Relaxed structures: P63mc MgTe(10-10) on Fm-3m CaF2(111)

3 cells of MgTe(10-10) on 8 of CaF2(111), with [0001] along [10-1]; the film is strained by +3.2% and −2.7% in the plane and +0.0% along its normal. The learned potential PET-MAD placed the film on the substrate, for up to three pairs of terminations. DFT then relaxed up to 6 Å on each side of the interface, with the rest of the substrate held and the rest of the film rigid, and the same atoms of each slab alone.

The interface (48 Ca, 96 F, 30 Mg and 30 Te atoms), relaxed in r2SCAN+rVV10:
204
Lattice="7.6747 0 0 0 13.293 0 0 0 50.4" pbc="T T F"
F 0.004 0.002 6.725
F 3.842 0.002 6.725
F 1.923 3.325 6.725
F 5.76 3.325 6.725
F 0.004 6.649 6.725
F 3.842 6.649 6.725
F 1.923 9.972 6.725
F 5.76 9.972 6.725
Ca 1.921 1.106 7.534
Ca 5.758 1.106 7.534
Ca 0.002 4.429 7.534
Ca 3.839 4.429 7.534
Ca 1.921 7.753 7.534
Ca 5.758 7.753 7.534
Ca 0.002 11.076 7.534
Ca 3.839 11.076 7.534
F 0.004 2.216 8.324
F 3.842 2.216 8.324
F 1.923 5.539 8.324
F 5.761 5.539 8.324
F 0.004 8.862 8.324
F 3.842 8.862 8.324
F 1.923 12.185 8.324
F 5.761 12.185 8.324
F 1.919 1.107 9.866
F 5.757 1.107 9.866
F 0 4.431 9.866
F 3.838 4.431 9.866
F 1.919 7.754 9.866
F 5.757 7.754 9.866
F 0 11.077 9.866
F 3.838 11.077 9.866
Ca 3.834 2.215 10.65
Ca 7.671 2.215 10.65
Ca 1.915 5.538 10.65
Ca 5.752 5.538 10.65
Ca 3.834 8.861 10.65
Ca 7.671 8.861 10.65
Ca 1.915 12.185 10.65
Ca 5.752 12.185 10.65
F 1.919 3.322 11.439
F 5.756 3.322 11.439
F 0 6.645 11.439
F 3.838 6.645 11.439
F 1.919 9.968 11.439
F 5.756 9.968 11.439
F 0 13.291 11.439
F 3.838 13.291 11.439
F 0 2.216 13.01
F 3.837 2.216 13.01
F 1.919 5.539 13.01
F 5.756 5.539 13.01
F 0 8.862 13.01
F 3.837 8.862 13.01
F 1.919 12.185 13.01
F 5.756 12.185 13.01
Ca 0 0 13.793
Ca 3.837 0 13.793
Ca 1.919 3.323 13.793
Ca 5.756 3.323 13.793
Ca 0 6.647 13.793
Ca 3.837 6.647 13.793
Ca 1.919 9.97 13.793
Ca 5.756 9.97 13.793
F 1.919 1.108 14.576
F 5.756 1.108 14.576
F 0 4.431 14.576
F 3.837 4.431 14.576
F 1.919 7.754 14.576
F 5.756 7.754 14.576
F 0 11.077 14.576
F 3.837 11.077 14.576
F 0 0 16.143
F 3.837 0 16.143
F 1.919 3.323 16.143
F 5.756 3.323 16.143
F 0 6.647 16.143
F 3.837 6.647 16.143
F 1.919 9.97 16.143
F 5.756 9.97 16.143
Ca 1.919 1.108 16.926
Ca 5.756 1.108 16.926
Ca 0 4.431 16.926
Ca 3.837 4.431 16.926
Ca 1.919 7.754 16.926
Ca 5.756 7.754 16.926
Ca 0 11.077 16.926
Ca 3.837 11.077 16.926
F 0 2.216 17.71
F 3.837 2.216 17.71
F 1.919 5.539 17.71
F 5.756 5.539 17.71
F 0 8.862 17.71
F 3.837 8.862 17.71
F 1.919 12.185 17.71
F 5.756 12.185 17.71
F 1.934 1.1 19.275
F 5.737 1.128 19.271
F 3.832 4.423 19.256
F 7.648 4.444 19.284
F 5.737 7.735 19.284
F 1.946 7.762 19.284
F 0.051 11.085 19.27
F 3.815 11.055 19.251
Ca 7.67 2.232 20.02
Ca 0.009 8.915 20.007
Ca 5.759 12.188 20.047
Ca 3.83 2.205 20.055
Ca 1.883 5.509 20.052
Ca 5.732 5.541 20.085
Ca 3.898 8.842 20.13
Ca 1.944 12.164 20.054
F 7.664 0.045 20.773
F 1.938 3.322 20.833
F 7.668 6.73 20.779
F 5.751 10.042 20.755
F 5.715 3.362 20.86
F 3.751 6.522 20.872
F 2.012 9.912 20.936
F 3.849 13.211 20.855
F 3.819 2.054 22.348
F 7.669 2.278 22.298
F 7.614 9.134 22.307
F 4.915 8.235 22.43
F 5.918 12.149 22.416
F 1.732 12.188 22.38
F 1.592 5.414 22.534
F 5.973 5.549 22.608
Ca 0.033 6.927 23.007
Ca 7.673 0.149 23.097
F 3.771 10.805 23.098
Ca 1.928 3.177 23.209
Ca 5.689 3.222 23.186
Ca 3.758 6.509 23.153
Ca 3.851 13.208 23.186
F 2.056 7.93 23.346
Ca 5.801 10.048 23.268
Ca 1.728 10.116 23.255
F 3.786 4.376 23.443
F 1.915 1.024 23.928
F 5.789 1.052 23.876
F 7.662 11.405 24.47
F 7.619 3.547 24.572
F 7.13 8.28 24.708
Te 4.219 7.478 26.205
Te 4.39 11.883 26.182
Te 4.353 3.065 26.314
Mg 7.17 11.865 26.33
Mg 7.133 3.194 26.389
Mg 6.944 7.738 26.531
Te 0.597 0.873 27.474
Mg 3.462 0.823 27.593
Mg 3.391 5.265 27.646
Te 0.546 5.456 27.567
Mg 3.441 9.712 27.619
Te 0.628 9.802 27.739
Mg 7.274 0.868 30.139
Te 4.44 0.862 30.219
Te 4.429 5.312 30.238
Mg 7.247 5.311 30.2
Te 4.426 9.733 30.221
Mg 7.222 9.743 30.296
Te 0.598 3.09 31.555
Mg 3.417 3.092 31.566
Te 0.598 7.521 31.555
Mg 3.417 7.523 31.566
Te 0.598 11.952 31.555
Mg 3.417 11.954 31.566
Te 4.436 3.091 34.166
Mg 7.254 3.091 34.157
Te 4.436 7.522 34.166
Mg 7.254 7.522 34.157
Te 4.436 11.953 34.166
Mg 7.254 11.953 34.157
Te 0.598 0.874 35.498
Mg 3.417 0.876 35.508
Te 0.598 5.305 35.498
Mg 3.417 5.307 35.508
Te 0.598 9.736 35.498
Mg 3.417 9.738 35.508
Te 4.436 0.876 38.109
Mg 7.254 0.876 38.099
Te 4.436 5.307 38.109
Mg 7.254 5.307 38.099
Te 4.436 9.738 38.109
Mg 7.254 9.738 38.099
Mg 3.369 3.09 39.389
Mg 3.369 7.521 39.389
Mg 3.369 11.952 39.389
Te 0.558 3.09 39.477
Te 0.558 7.521 39.477
Te 0.558 11.952 39.477
Te 4.338 3.084 42.027
Te 4.338 7.515 42.027
Te 4.338 11.946 42.027
Mg 7.24 3.08 42.152
Mg 7.24 7.511 42.152
Mg 7.24 11.942 42.152
Mg 2.853 0.869 42.715
Mg 2.853 5.3 42.715
Mg 2.853 9.731 42.715
Te 0.337 0.863 43.596
Te 0.337 5.294 43.596
Te 0.337 9.725 43.596

The strained slab of P63mc MgTe(10-10) alone (30 Mg and 30 Te atoms), relaxed in r2SCAN+rVV10:
60
Lattice="7.6747 0 0 0 13.293 0 0 0 30.72" pbc="T T F"
Te 3.887 3.338 6.596
Te 3.887 7.769 6.596
Te 3.887 12.2 6.596
Mg 6.403 3.343 7.476
Mg 6.403 7.774 7.476
Mg 6.403 12.205 7.476
Mg 3.115 1.124 8.039
Mg 3.115 5.555 8.039
Mg 3.115 9.986 8.039
Te 0.213 1.128 8.167
Te 0.213 5.559 8.167
Te 0.213 9.99 8.167
Te 4.106 1.135 10.717
Te 4.106 5.566 10.717
Te 4.106 9.997 10.717
Mg 6.917 1.133 10.803
Mg 6.917 5.564 10.803
Mg 6.917 9.995 10.803
Te 0.311 3.35 12.084
Mg 3.13 3.352 12.094
Te 0.311 7.781 12.084
Mg 3.13 7.783 12.094
Te 0.311 12.212 12.084
Mg 3.13 12.214 12.094
Te 4.149 3.351 14.695
Mg 6.967 3.351 14.685
Te 4.149 7.782 14.695
Mg 6.967 7.782 14.685
Te 4.149 12.213 14.695
Mg 6.967 12.213 14.685
Te 0.311 1.134 16.026
Mg 3.13 1.136 16.036
Te 0.311 5.565 16.026
Mg 3.13 5.567 16.036
Te 0.311 9.996 16.026
Mg 3.13 9.998 16.036
Te 4.149 1.135 18.637
Mg 6.967 1.136 18.627
Te 4.149 5.566 18.637
Mg 6.967 5.567 18.627
Te 4.149 9.998 18.637
Mg 6.967 9.998 18.627
Mg 3.082 3.35 19.917
Mg 3.082 7.781 19.917
Mg 3.082 12.212 19.917
Te 0.271 3.35 20.005
Te 0.271 7.781 20.005
Te 0.271 12.212 20.005
Te 4.051 3.344 22.555
Te 4.051 7.775 22.555
Te 4.051 12.206 22.555
Mg 6.953 3.34 22.68
Mg 6.953 7.771 22.68
Mg 6.953 12.202 22.68
Mg 2.567 1.129 23.244
Mg 2.567 5.56 23.244
Mg 2.567 9.991 23.244
Te 0.05 1.123 24.124
Te 0.05 5.554 24.124
Te 0.05 9.985 24.124
